Relaxed structures: P4/mbm RbAlF4(001) on Pnna GeAsSe(001)

2 cells of RbAlF4(001) on 1 of GeAsSe(001), with [100] along [100]; the film is strained by +0.4% and +0.3% in the plane and −0.1% along its normal. The learned potential PET-MAD placed the film on the substrate, for up to three pairs of terminations. DFT then relaxed up to 6 Å on each side of the interface, with the rest of the substrate held and the rest of the film rigid, and the same atoms of each slab alone.

The interface (12 Al, 16 As, 48 F, 16 Ge, 12 Rb and 16 Se atoms), relaxed in r2SCAN+rVV10:
120
Lattice="5.0911 0 0 0 10.1889 0 0 0 56" pbc="T T F"
Se 4.739 1.583 7.002
Se 2.9 8.609 7
As 2.148 4.232 7.278
As 0.402 5.965 7.276
Ge 3.823 0 8.484
Ge 1.03 2.556 8.676
Ge 1.521 7.64 8.678
Ge 3.821 5.096 8.88
As 2.145 0.879 10.076
As 0.406 9.315 10.082
Se 4.718 3.491 10.356
Se 2.925 6.698 10.356
Se 2.181 3.502 12.979
Se 0.365 6.687 12.979
As 4.691 0.873 13.214
As 2.945 9.316 13.214
Ge 1.273 5.094 14.465
Ge 3.595 2.547 14.64
Ge 4.041 7.642 14.64
Ge 1.273 0 14.816
As 4.691 4.222 16.067
As 2.945 5.967 16.067
Se 2.181 1.592 16.302
Se 0.365 8.597 16.302
Se 4.726 1.592 18.901
Se 2.91 8.597 18.901
As 2.146 4.222 19.136
As 0.4 5.967 19.136
Ge 3.818 0 20.386
Ge 1.05 2.547 20.562
Ge 1.496 7.642 20.562
Ge 3.818 5.094 20.738
As 2.146 0.873 21.988
As 0.4 9.316 21.988
Se 4.726 3.502 22.223
Se 2.91 6.687 22.223
Se 2.167 3.405 24.875
Se 0.353 6.649 24.863
As 4.689 0.802 25.171
As 2.934 9.266 25.165
Ge 1.263 5.033 26.319
Ge 3.568 2.478 26.565
Ge 4.046 7.578 26.553
Ge 1.268 10.125 26.785
As 4.689 4.172 27.927
As 2.927 5.894 27.933
Se 0.364 8.501 28.241
Se 2.182 1.538 28.262
Rb 3.916 9.987 31.368
Rb 3.927 4.888 31.454
F 3.919 2.336 32.195
F 1.381 4.867 32.2
F 3.92 7.442 32.193
F 1.374 9.964 32.188
F 2.896 0.81 33.952
F 0.335 1.286 33.96
Al 3.924 2.325 33.956
F 2.429 3.38 33.985
F 4.953 3.846 33.973
Al 1.378 4.878 33.961
F 2.893 5.912 33.961
F 0.326 6.376 33.961
Al 3.922 7.433 33.955
F 2.418 8.471 33.977
F 4.948 8.948 33.965
Al 1.376 9.973 33.95
F 3.926 2.318 35.719
F 1.377 4.888 35.723
F 3.927 7.424 35.718
F 1.378 9.981 35.715
Rb 1.38 2.332 37.073
Rb 3.925 4.879 37.073
Rb 1.38 7.426 37.073
Rb 3.925 9.973 37.073
F 3.926 2.332 38.426
F 1.379 4.879 38.426
F 3.926 7.426 38.426
F 1.379 9.973 38.426
F 2.9 0.808 40.187
F 0.355 1.308 40.187
Al 3.925 2.332 40.187
F 2.405 3.355 40.187
F 4.949 3.857 40.186
Al 1.379 4.879 40.187
F 2.9 5.902 40.187
F 0.355 6.403 40.187
Al 3.925 7.426 40.187
F 2.405 8.449 40.187
F 4.949 8.951 40.186
Al 1.379 9.973 40.187
F 3.925 2.332 41.948
F 1.38 4.878 41.948
F 3.925 7.427 41.948
F 1.38 9.972 41.948
Rb 1.38 2.332 43.3
Rb 3.925 4.879 43.301
Rb 1.38 7.426 43.3
Rb 3.925 9.973 43.301
F 3.914 2.324 44.681
F 1.381 4.886 44.683
F 3.914 7.419 44.681
F 1.381 9.981 44.683
F 0.34 1.301 46.443
Al 3.919 2.335 46.442
F 2.405 3.367 46.443
F 4.963 3.835 46.424
Al 1.372 4.88 46.444
F 0.34 6.395 46.443
Al 3.919 7.429 46.442
F 2.405 8.462 46.443
F 4.963 8.929 46.424
Al 1.372 9.975 46.444
F 2.869 0.838 46.454
F 2.869 5.932 46.454
F 3.925 2.345 48.208
F 1.363 4.873 48.211
F 3.925 7.44 48.208
F 1.363 9.968 48.211
Rb 1.38 2.326 48.991
Rb 1.38 7.421 48.991

The strained slab of P4/mbm RbAlF4(001) alone (12 Al, 48 F and 12 Rb atoms), relaxed in r2SCAN+rVV10:
72
Lattice="5.0911 0 0 0 10.1889 0 0 0 30.72" pbc="T T F"
Rb 3.939 4.872 6.559
Rb 3.938 9.967 6.559
F 3.92 2.326 7.355
F 1.394 4.849 7.355
F 3.919 7.42 7.355
F 1.393 9.945 7.355
F 2.904 0.797 9.12
F 0.339 1.267 9.114
Al 3.931 2.316 9.117
F 2.432 3.362 9.148
F 4.958 3.835 9.123
Al 1.386 4.862 9.117
F 2.904 5.892 9.117
F 0.338 6.362 9.111
Al 3.931 7.411 9.117
F 2.43 8.455 9.145
F 4.959 8.929 9.121
Al 1.386 9.956 9.117
F 3.941 2.308 10.879
F 1.381 4.874 10.879
F 3.941 7.402 10.879
F 1.381 9.968 10.879
Rb 1.391 2.317 12.245
Rb 3.937 4.864 12.245
Rb 1.391 7.411 12.245
Rb 3.937 9.958 12.245
F 3.938 2.317 13.598
F 1.39 4.864 13.598
F 3.938 7.411 13.598
F 1.39 9.958 13.598
F 2.912 0.793 15.359
F 0.366 1.294 15.358
Al 3.937 2.317 15.359
F 2.416 3.34 15.359
F 4.961 3.842 15.358
Al 1.391 4.864 15.359
F 2.912 5.887 15.359
F 0.366 6.388 15.358
Al 3.937 7.411 15.359
F 2.416 8.434 15.359
F 4.961 8.936 15.358
Al 1.391 9.958 15.359
F 3.936 2.317 17.119
F 1.391 4.863 17.119
F 3.936 7.412 17.119
F 1.391 9.957 17.119
Rb 1.391 2.317 18.472
Rb 3.937 4.864 18.473
Rb 1.391 7.411 18.472
Rb 3.937 9.958 18.473
F 3.925 2.309 19.853
F 1.392 4.871 19.855
F 3.925 7.404 19.853
F 1.392 9.966 19.855
F 2.88 0.823 21.626
F 0.351 1.286 21.614
Al 3.93 2.32 21.614
F 2.416 3.352 21.615
F 4.975 3.82 21.596
Al 1.383 4.865 21.616
F 2.88 5.917 21.626
F 0.351 6.38 21.614
Al 3.93 7.414 21.614
F 2.416 8.447 21.615
F 4.975 8.914 21.596
Al 1.383 9.96 21.616
F 3.937 2.33 23.38
F 1.374 4.858 23.383
F 3.937 7.425 23.38
F 1.374 9.953 23.383
Rb 1.392 2.311 24.163
Rb 1.392 7.406 24.163
